Relaxed structures: I-4 Ni3P(101) on Pmmn Cu3Al(100)

1 cell of Ni3P(101) on 2 of Cu3Al(100), with [1-1-1] along [01-1]; the film is strained by +3.6% and +1.7% in the plane and −2.6% along its normal. The learned potential PET-MAD placed the film on the substrate, for up to three pairs of terminations. DFT then relaxed up to 6 Å on each side of the interface, with the rest of the substrate held and the rest of the film rigid, and the same atoms of each slab alone.

The interface (12 Al, 36 Cu, 36 Ni and 12 P atoms), relaxed in r2SCAN+rVV10:
96
Lattice="4.4982 5.0961 0 -4.4982 5.0961 0 0 0 35.84" pbc="T T F"
Al -0.74 2.546 6.673
Al -0.741 7.642 6.673
Cu -2.994 3.82 6.766
Cu 1.505 3.82 6.766
Cu -0.745 5.094 6.765
Cu 3.753 5.094 6.765
Cu -2.99 6.368 6.766
Cu 1.508 6.368 6.766
Cu 0.72 2.546 8.843
Cu -1.522 3.812 8.838
Cu 2.976 3.812 8.838
Al -3.764 5.096 8.83
Al 0.734 5.096 8.83
Cu -1.52 6.379 8.84
Cu 2.978 6.379 8.84
Cu 0.72 7.642 8.843
Al -0.755 2.549 10.911
Cu -2.994 3.824 10.909
Cu 1.504 3.824 10.909
Cu -0.75 5.095 10.906
Cu 3.748 5.095 10.906
Cu -2.995 6.366 10.909
Cu 1.504 6.366 10.909
Al -0.755 7.645 10.911
Cu 0.709 2.552 12.985
Cu -1.529 3.813 13.015
Cu 2.955 3.818 12.978
Al -3.78 5.094 12.993
Al 0.718 5.111 13.004
Cu -1.547 6.375 12.983
Cu 2.961 6.384 13.015
Cu 0.749 7.641 12.989
Cu 1.458 3.812 15.04
Cu 3.731 5.124 15.047
Cu -3.013 6.404 15.045
Al -0.729 7.645 14.999
Cu -2.965 3.846 15.099
Cu -0.753 5.064 15.079
Cu 1.521 6.347 15.149
Al -0.786 2.549 15.227
Cu 2.917 3.866 16.976
Cu -1.481 6.32 17.012
Al -3.757 5.178 17.069
Cu 0.73 7.692 17.099
Al 0.753 5.041 17.215
Cu 0.68 2.537 17.276
Cu 2.901 6.405 17.488
Cu -1.56 3.857 17.626
P -0.939 7.699 18.74
Ni 4.044 4.718 18.981
Ni -2.693 6.141 19.122
Ni 1.657 3.743 19.226
Ni -0.251 5.642 19.325
Ni 1.285 7.703 19.497
Ni -0.555 2.325 19.558
P -1.79 4.186 20.102
Ni 2.531 5.629 20.655
P 1.191 2.192 20.943
Ni -1.019 8.104 20.874
Ni -3.764 5.027 20.986
Ni 0.15 4.118 21.278
P 0.605 6.464 21.28
Ni -1.588 5.881 21.768
Ni -2.362 2.944 21.853
Ni -0.37 1.709 22.432
P 3.581 4.65 22.351
Ni 1.961 3.026 22.891
Ni 1.604 5.551 22.991
Ni -0.126 7.568 23.145
Ni -3.308 4.649 23.387
Ni -0.7 4.178 23.588
P -1.785 6.145 23.989
Ni -2.022 2.315 24.401
Ni 3.441 4.886 24.531
Ni 0.679 1.859 24.656
P 1.185 4.088 24.725
Ni 0.169 6.054 25.087
P 0.608 8.403 25.073
Ni -1.603 7.787 25.608
Ni -2.328 4.848 25.656
P -0.905 1.401 26.102
Ni -0.389 3.548 26.24
Ni 1.955 4.976 26.585
Ni 1.629 7.464 26.742
Ni -0.104 9.533 26.834
Ni 1.151 1.498 27.142
Ni -0.562 5.977 27.406
P -1.819 8.036 27.827
Ni -2.119 4.235 28.08
Ni -1.026 1.869 28.256
Ni 0.669 3.887 28.357
P 1.308 6.091 28.591
Ni 0.208 7.993 28.76
P -3.898 5.221 28.917
Ni 2.976 4.713 29
Ni -2.126 6.445 29.22

The strained slab of I-4 Ni3P(101) alone (36 Ni and 12 P atoms), relaxed in r2SCAN+rVV10:
48
Lattice="4.4982 5.0961 0 -4.4982 5.0961 0 0 0 24" pbc="T T F"
P -0.949 7.645 6.676
Ni 3.918 4.644 7.043
Ni -2.52 6.17 7.317
Ni 1.64 3.573 7.456
Ni -0.119 5.728 7.58
Ni 1.133 7.907 7.693
Ni -0.633 2.186 7.946
P -1.685 4.199 8.061
Ni 2.399 5.529 8.708
Ni -1.02 8.05 8.947
Ni -3.828 5.015 9.012
P 1.214 2.138 9.069
Ni 0.169 4.094 9.418
P 0.637 6.571 9.416
Ni -2.274 3.032 9.918
Ni -1.595 5.842 9.887
P 3.551 4.619 10.423
Ni -0.375 1.658 10.564
Ni 1.962 3.015 10.994
Ni 1.597 5.546 11.084
Ni -0.121 7.588 11.253
Ni -3.319 4.657 11.461
Ni -0.702 4.177 11.704
P -1.785 6.144 12.087
Ni -2.022 2.314 12.499
Ni 3.441 4.886 12.629
Ni 0.679 1.859 12.754
P 1.185 4.088 12.823
Ni 0.169 6.053 13.185
P 0.608 8.403 13.171
Ni -1.603 7.787 13.706
Ni -2.328 4.848 13.754
P -0.905 1.401 14.2
Ni -0.389 3.548 14.338
Ni 1.955 4.976 14.683
Ni 1.629 7.464 14.839
Ni -0.104 9.533 14.932
Ni 1.151 1.498 15.24
Ni -0.562 5.977 15.504
P -1.819 8.035 15.925
Ni -2.119 4.234 16.178
Ni -1.026 1.869 16.354
Ni 0.669 3.887 16.455
P 1.308 6.091 16.689
Ni 0.208 7.993 16.858
P -3.898 5.221 17.015
Ni 2.975 4.713 17.098
Ni -2.126 6.445 17.317

The interface (12 Al, 36 Cu, 36 Ni and 12 P atoms), relaxed in r2SCAN+rVV10:
96
Lattice="4.4982 5.0961 0 -4.4982 5.0961 0 0 0 35.84" pbc="T T F"
Al -0.74 2.546 6.538
Al -0.741 7.642 6.538
Cu -2.994 3.82 6.631
Cu 1.505 3.82 6.631
Cu -0.745 5.094 6.63
Cu 3.753 5.094 6.63
Cu -2.99 6.368 6.631
Cu 1.508 6.368 6.631
Cu 0.72 2.546 8.708
Cu -1.522 3.812 8.703
Cu 2.976 3.812 8.703
Al -3.764 5.096 8.695
Al 0.734 5.096 8.695
Cu -1.52 6.379 8.705
Cu 2.978 6.379 8.705
Cu 0.72 7.642 8.708
Al -0.755 2.549 10.777
Cu -2.994 3.824 10.774
Cu 1.504 3.824 10.774
Cu -0.75 5.095 10.771
Cu 3.748 5.095 10.771
Cu -2.995 6.366 10.774
Cu 1.504 6.366 10.774
Al -0.755 7.645 10.777
Cu 2.926 3.828 12.849
Al -3.787 5.085 12.847
Cu -1.54 6.363 12.85
Cu 0.745 7.646 12.847
Cu 0.719 2.553 12.869
Cu -1.52 3.824 12.866
Al 0.703 5.091 12.887
Cu 2.968 6.386 12.865
Al -0.762 7.693 14.832
Cu -2.949 3.841 14.922
Cu 3.739 5.107 14.919
Cu 1.495 6.338 14.921
Cu -3.022 6.398 14.891
Al -0.741 2.559 15.026
Cu -0.743 5.087 15.031
Cu 1.49 3.835 15.072
Cu -1.536 6.512 16.833
Cu 0.683 7.566 16.828
Al -3.709 5.149 16.93
Cu 2.81 6.311 16.991
Cu 3.065 3.9 17.059
Cu 0.752 2.623 17.232
Cu -1.642 3.732 17.211
Al 0.463 5.059 17.448
Ni -0.172 1.06 18.837
Ni -2.05 5.62 18.928
Ni 0.775 8.744 18.883
P -1.449 7.774 18.991
Ni 2.059 4.699 19.207
P 2.379 7.099 19.236
Ni -0.518 3.611 19.491
Ni 0.237 6.423 19.664
Ni 1.391 2.317 20.413
P -3.58 5.205 20.438
Ni -0.723 8.692 20.916
Ni 3.371 6.137 21.049
Ni 1.689 8.125 21.145
Ni -1.465 5.158 21.312
Ni 1.117 4.743 21.482
P 0.016 6.688 21.933
Ni -0.226 2.914 22.365
Ni -3.723 5.486 22.577
Ni -2.042 7.522 22.622
P 2.966 4.66 22.714
P -2.091 3.877 23.07
Ni 1.934 6.589 23.095
Ni 0.181 8.369 23.496
Ni -0.559 5.421 23.647
P 0.88 2.01 24.092
Ni 1.415 4.161 24.201
Ni 3.752 5.508 24.634
Ni -1.094 2.953 24.751
Ni -2.835 4.991 24.892
Ni -1.541 7.159 25.114
Ni 1.067 6.678 25.341
P 0.002 8.621 25.723
Ni -0.191 4.8 26.187
Ni 0.749 2.409 26.274
Ni 2.417 4.338 26.393
P 2.974 6.583 26.452
Ni -2.501 3.426 26.816
P -2.047 5.824 26.829
Ni -4.293 5.245 27.106
Ni -0.552 7.37 27.449
Ni 1.435 6.098 27.931
P 0.868 3.928 28.09
Ni -0.797 2.28 28.371
Ni -1.132 4.798 28.478
Ni -2.846 6.914 28.548
Ni 3.014 4.136 28.742
Ni 1.042 8.775 28.918
P 0.069 0.445 29.362

The strained slab of I-4 Ni3P(101) alone (36 Ni and 12 P atoms), relaxed in r2SCAN+rVV10:
48
Lattice="4.4982 5.0961 0 -4.4982 5.0961 0 0 0 24" pbc="T T F"
Ni -0.166 1.179 6.715
Ni 0.8 8.698 6.848
Ni -1.959 5.731 6.898
P -1.346 7.846 6.882
P 2.324 7.024 7.118
Ni 2.148 4.717 7.278
Ni -0.744 3.514 7.717
Ni 0.25 6.425 7.708
P -3.569 5.277 8.236
Ni 1.403 2.441 8.258
Ni 3.357 6.176 8.947
Ni -0.698 8.747 8.857
Ni 1.675 8.14 9.117
Ni -1.505 5.236 9.263
Ni 1.063 4.757 9.441
P -0.001 6.734 9.883
Ni -0.243 2.921 10.286
Ni -3.747 5.505 10.435
Ni -2.076 7.557 10.518
P 2.958 4.692 10.623
P -2.102 3.916 10.993
Ni 1.933 6.601 11.025
Ni 0.172 8.398 11.422
Ni -0.565 5.438 11.576
P 0.87 2.023 12.005
Ni 1.405 4.173 12.114
Ni 3.741 5.52 12.547
Ni -1.104 2.966 12.664
Ni -2.845 5.003 12.805
Ni -1.552 7.172 13.027
Ni 1.057 6.69 13.254
P -0.009 8.634 13.635
Ni -0.201 4.813 14.1
Ni 0.739 2.422 14.187
Ni 2.407 4.351 14.306
P 2.964 6.596 14.365
Ni -2.511 3.439 14.729
P -2.058 5.837 14.742
Ni -4.303 5.258 15.019
Ni -0.562 7.382 15.362
Ni 1.425 6.111 15.844
P 0.858 3.941 16.002
Ni -0.808 2.293 16.284
Ni -1.142 4.81 16.391
Ni -2.857 6.927 16.461
Ni 3.003 4.149 16.655
Ni 1.032 8.788 16.83
P 0.059 0.458 17.275

The interface (12 Al, 36 Cu, 36 Ni and 12 P atoms), relaxed in r2SCAN+rVV10:
96
Lattice="4.4982 5.0961 0 -4.4982 5.0961 0 0 0 35.84" pbc="T T F"
Al -0.74 2.546 6.678
Al -0.741 7.642 6.678
Cu -2.994 3.82 6.771
Cu 1.505 3.82 6.771
Cu -0.745 5.094 6.771
Cu 3.753 5.094 6.771
Cu -2.99 6.368 6.771
Cu 1.508 6.368 6.771
Cu 0.72 2.546 8.848
Cu -1.522 3.812 8.843
Cu 2.976 3.812 8.843
Al -3.764 5.096 8.835
Al 0.734 5.096 8.835
Cu -1.52 6.379 8.845
Cu 2.978 6.379 8.845
Cu 0.72 7.642 8.848
Al -0.755 2.549 10.916
Cu -2.994 3.824 10.914
Cu 1.504 3.824 10.914
Cu -0.75 5.095 10.911
Cu 3.748 5.095 10.911
Cu -2.995 6.366 10.914
Cu 1.504 6.366 10.914
Al -0.755 7.645 10.916
Cu 0.709 2.545 13.023
Cu -1.532 3.805 13.025
Cu 2.946 3.818 12.985
Al -3.767 5.091 13.004
Al 0.711 5.104 13.008
Cu -1.536 6.36 12.975
Cu 2.965 6.38 13.01
Cu 0.749 7.654 12.98
Cu 3.74 5.115 15.024
Al -0.718 7.599 14.986
Cu -2.983 3.842 15.124
Cu 1.486 3.841 15.089
Cu -0.798 5.08 15.094
Cu -2.966 6.412 15.08
Cu 1.512 6.373 15.082
Al -0.715 2.552 15.234
Cu 3.086 3.712 16.933
Al 0.595 5.163 17.123
Al -3.812 5.269 17.081
Cu 0.694 7.638 17.129
Cu -1.581 6.356 17.225
Cu 2.894 6.366 17.204
Cu -1.61 3.813 17.345
Cu 0.779 2.66 17.524
Ni 2.059 4.519 18.783
Ni 0.145 9.133 18.959
Ni -0.342 4.823 19.372
P 3.574 5.898 19.44
Ni 1.55 6.909 19.373
Ni -1.115 7.274 19.393
P -2.338 3.955 19.676
Ni -3.263 6.074 19.676
P 1.456 3.082 20.168
Ni -0.684 2.615 20.582
Ni 3.114 4.412 20.937
P 0.079 6.295 21.013
Ni 0.702 8.371 21.29
Ni -1.628 4.781 21.605
Ni -1.884 7.238 21.794
Ni 0.756 4.239 21.956
Ni 2.182 6.347 22.073
Ni 0.349 0.78 22.245
P -0.776 2.716 22.794
Ni 3.516 4.022 23.23
Ni -0.019 6.582 23.29
Ni -2.787 3.555 23.44
P -2.3 5.782 23.5
P 1.629 5.002 23.841
Ni 1.196 2.622 23.886
Ni -0.583 4.377 24.316
Ni 3.183 6.497 24.442
P 0.104 8.198 24.861
Ni -3.834 5.254 25.01
Ni -1.532 6.6 25.434
Ni 2.613 4.032 25.546
Ni 0.898 6.083 25.658
Ni -2.288 3.151 25.88
Ni 0.335 2.706 26.135
P -0.752 4.657 26.571
Ni 3.508 5.908 26.909
Ni 0.015 8.615 26.981
P 2.234 2.59 27.287
Ni -2.77 5.393 27.271
P 1.619 6.889 27.618
Ni 1.183 4.579 27.676
Ni -0.536 6.419 27.905
Ni -1.3 3.291 28.137
Ni 0.643 2.069 28.616
P -4.373 5.076 28.782
Ni 3.047 3.604 28.968
Ni 2.753 6.102 29.221
Ni 1.016 8.237 29.163

The strained slab of I-4 Ni3P(101) alone (36 Ni and 12 P atoms), relaxed in r2SCAN+rVV10:
48
Lattice="4.4982 5.0961 0 -4.4982 5.0961 0 0 0 24" pbc="T T F"
Ni 2.183 4.442 6.663
Ni 0.284 9.052 6.995
P 3.699 5.819 7.25
Ni 1.691 6.797 7.64
Ni -1.032 7.19 7.573
P -2.197 3.949 7.734
Ni -0.07 4.766 7.674
P 1.512 3.044 8.086
Ni -3.266 5.913 8.153
Ni -0.634 2.526 8.581
Ni 3.143 4.474 8.894
P 0.147 6.322 9.165
Ni 0.745 8.446 9.334
Ni -1.525 4.739 9.752
Ni -1.898 7.248 9.873
Ni 0.863 4.159 10.022
Ni 2.206 6.334 10.198
Ni 0.314 0.771 10.443
P -0.753 2.725 10.836
Ni 3.502 3.993 11.282
Ni -0.012 6.588 11.389
Ni -2.782 3.546 11.518
P -2.282 5.784 11.584
P 1.637 4.991 11.929
Ni 1.207 2.627 11.967
Ni -0.573 4.382 12.397
Ni 3.193 6.502 12.523
P 0.115 8.203 12.942
Ni -3.823 5.259 13.091
Ni -1.521 6.605 13.515
Ni 2.624 4.038 13.628
Ni 0.909 6.088 13.739
Ni -2.277 3.156 13.961
Ni 0.346 2.712 14.216
P -0.741 4.662 14.652
Ni 3.519 5.914 14.991
Ni 0.026 8.621 15.062
P 2.245 2.596 15.368
Ni -2.759 5.399 15.352
P 1.63 6.894 15.7
Ni 1.194 4.584 15.758
Ni -0.525 6.425 15.986
Ni -1.289 3.296 16.219
Ni 0.654 2.074 16.697
P -4.362 5.081 16.863
Ni 3.058 3.61 17.05
Ni 1.027 8.242 17.244
Ni 2.764 6.108 17.302
